Relaxed structures from a DFT study of Mg on Al's site next to interstitial H in Al2O3 (C2/m)

They can include metastable forms and reference structures, such as a clean host or a free molecule. Learned potentials proposed many of the starting structures, and made any amorphous part.

A periodic cell (Al75HMgO114, charge -2), relaxed in HSEsol:
191
Lattice="1.3619 11.5756 -5.4215 -10.3569 5.7878 -5.4215 3.1357 7.2347 10.8429" pbc="T T T"
Al -8.339 14.467 -9.238
Al -8.335 17.357 -9.248
O -7.972 17.345 -7.551
O -7.939 11.577 -7.544
O -7.953 14.459 -7.539
Al -5.154 13.057 -7.024
Al -5.155 15.989 -7.016
O -4.228 11.601 -6.742
O -4.227 14.51 -6.74
Al -8.249 10.129 -6.41
Al -8.262 13.017 -6.407
Al -2.402 14.484 -6.407
Al -8.266 15.916 -6.405
O -6.437 10.132 -5.813
O -0.582 11.573 -5.797
O -6.435 13.021 -5.786
O -6.444 15.875 -5.782
O -6.485 18.636 -5.773
O -8.42 8.681 -5.059
O -2.556 10.13 -5.059
O -8.418 11.579 -5.076
O -2.549 13.03 -5.063
O -8.426 14.448 -5.063
O -2.556 15.909 -5.057
Al -6.577 5.778 -4.44
Al -6.592 8.681 -4.418
Al -0.741 10.122 -4.44
Al -6.573 11.583 -4.447
Al -0.735 13.018 -4.441
Al -6.594 14.462 -4.437
Al -6.613 17.362 -4.425
Mg -6.61 20.253 -4.411
O 1.084 13.003 -4.152
O -4.75 8.68 -4.109
O 1.084 10.122 -4.112
O -4.739 11.581 -4.124
O -4.758 14.459 -4.104
O -4.76 17.353 -4.083
Al -3.833 7.229 -3.802
Al -3.83 10.128 -3.799
Al -3.821 13.02 -3.808
Al -3.837 15.911 -3.811
O -6.854 7.187 -3.365
O -6.854 10.175 -3.368
O -6.913 4.339 -3.301
O -1.051 8.673 -3.31
O -1.057 11.571 -3.319
O -6.906 13.016 -3.309
O -1.032 14.466 -3.305
O -6.912 15.878 -3.304
O -7.011 18.673 -3.23
O -3.439 4.349 -2.11
O -3.346 7.222 -2.127
O -3.343 10.137 -2.124
O -3.43 13.006 -2.11
O -3.432 15.899 -2.111
O -3.421 18.791 -2.105
H -7.529 8.681 -1.853
Al -0.671 5.774 -1.606
Al -6.59 7.387 -1.606
Al -0.659 8.664 -1.613
Al -6.589 9.976 -1.608
Al -0.686 11.552 -1.61
Al -6.511 12.953 -1.602
Al -0.615 14.465 -1.599
Al -6.507 15.885 -1.61
Al -0.673 17.38 -1.599
Al -6.517 18.779 -1.599
Al -6.52 21.712 -1.602
O 0.278 4.332 -1.332
O -5.592 5.867 -1.332
O 0.268 7.217 -1.325
O -5.403 8.681 -1.274
O 0.257 10.109 -1.324
O -5.591 11.494 -1.334
O 0.24 12.978 -1.302
O -5.581 14.428 -1.318
O 0.24 15.95 -1.292
O -5.573 17.332 -1.288
O -5.592 20.248 -1.325
Al -3.778 5.814 -0.991
Al -3.68 8.679 -0.988
Al -3.779 11.546 -0.985
Al 2.088 13.015 -0.968
Al -3.752 14.45 -0.986
Al -3.756 17.352 -0.986
Al -3.764 20.256 -1.004
O -1.939 2.891 -0.371
O -1.935 5.769 -0.356
O -7.847 10.298 -0.353
O -7.804 13.059 -0.368
O -1.929 14.468 -0.361
O -1.912 8.674 -0.344
O -1.938 11.578 -0.343
O -1.949 17.37 -0.348
O 1.844 14.467 0.305
O -3.872 7.204 0.372
O -3.873 10.153 0.375
O 1.898 11.514 0.357
O -3.916 13.024 0.361
O -3.911 15.91 0.363
O -3.923 18.814 0.364
O -3.92 21.704 0.365
Al -2.102 4.345 0.984
Al -2.093 7.227 0.997
Al -2.095 10.141 1.001
Al -7.975 11.57 0.993
Al -2.093 13.022 0.981
Al -2.094 15.915 0.985
Al -2.109 18.815 0.992
O -0.279 4.354 1.275
O -0.273 7.235 1.312
O -0.28 10.128 1.334
O -6.123 11.582 1.335
O -0.28 13.023 1.347
O -6.125 14.475 1.314
O -0.283 15.923 1.345
O -6.129 17.361 1.32
O -0.288 18.818 1.329
O -6.135 20.255 1.312
O -6.042 8.679 1.36
Al 0.622 2.891 1.582
Al 0.662 5.787 1.596
Al -5.174 7.227 1.6
Al 0.657 8.682 1.606
Al -5.177 10.132 1.601
Al 0.659 11.577 1.617
Al -5.197 13.024 1.605
Al 0.667 14.472 1.604
Al -5.192 15.917 1.604
Al 0.657 17.369 1.613
Al -5.203 18.811 1.604
O -2.418 5.784 2.122
O -2.421 8.684 2.121
O -2.418 11.587 2.13
O -2.424 14.472 2.112
O -2.428 17.367 2.116
O -2.428 20.264 2.123
O 3.345 16.046 2.189
O 0.827 2.89 3.289
O 1.018 5.798 3.293
O 1.04 8.684 3.306
O -4.782 10.141 3.316
O 1.024 11.566 3.322
O -4.793 13.026 3.303
O 1.045 14.473 3.313
O -4.804 15.917 3.302
O 1.025 17.381 3.317
O 1.049 20.269 3.306
Al -2.037 8.694 3.82
Al -2.018 11.587 3.823
Al -2.016 14.481 3.807
Al -2.013 17.378 3.81
O -1.107 7.254 4.107
O -1.102 10.134 4.118
O -6.936 11.581 4.128
O -1.09 13.033 4.111
O -6.941 14.466 4.093
O -1.087 15.927 4.103
Al 0.73 7.23 4.435
Al 0.731 10.125 4.438
Al -5.117 11.581 4.435
Al 0.739 13.025 4.433
Al -5.111 14.469 4.435
Al 0.739 15.921 4.433
Al 0.733 18.818 4.437
Al 0.728 4.339 4.454
O -3.3 14.474 5.032
O -3.311 8.686 5.07
O 2.562 10.131 5.055
O -3.298 11.578 5.069
O 2.558 13.017 5.073
O 2.554 15.915 5.07
O 0.535 5.847 5.777
O 0.571 8.7 5.781
O 0.583 11.569 5.788
O -5.276 13.017 5.774
O 0.581 14.466 5.784
Al 2.403 8.681 6.391
Al -3.468 10.133 6.42
Al 2.401 11.573 6.403
Al 2.393 14.463 6.406
O -1.637 10.128 6.745
O -1.609 13.01 6.724
Al -0.703 8.681 7.026
Al -0.692 11.569 7.034
O 2.079 7.267 7.532
O 2.079 10.13 7.531
O 2.084 13.013 7.535
Al 2.481 7.227 9.226
Al 2.479 10.121 9.228
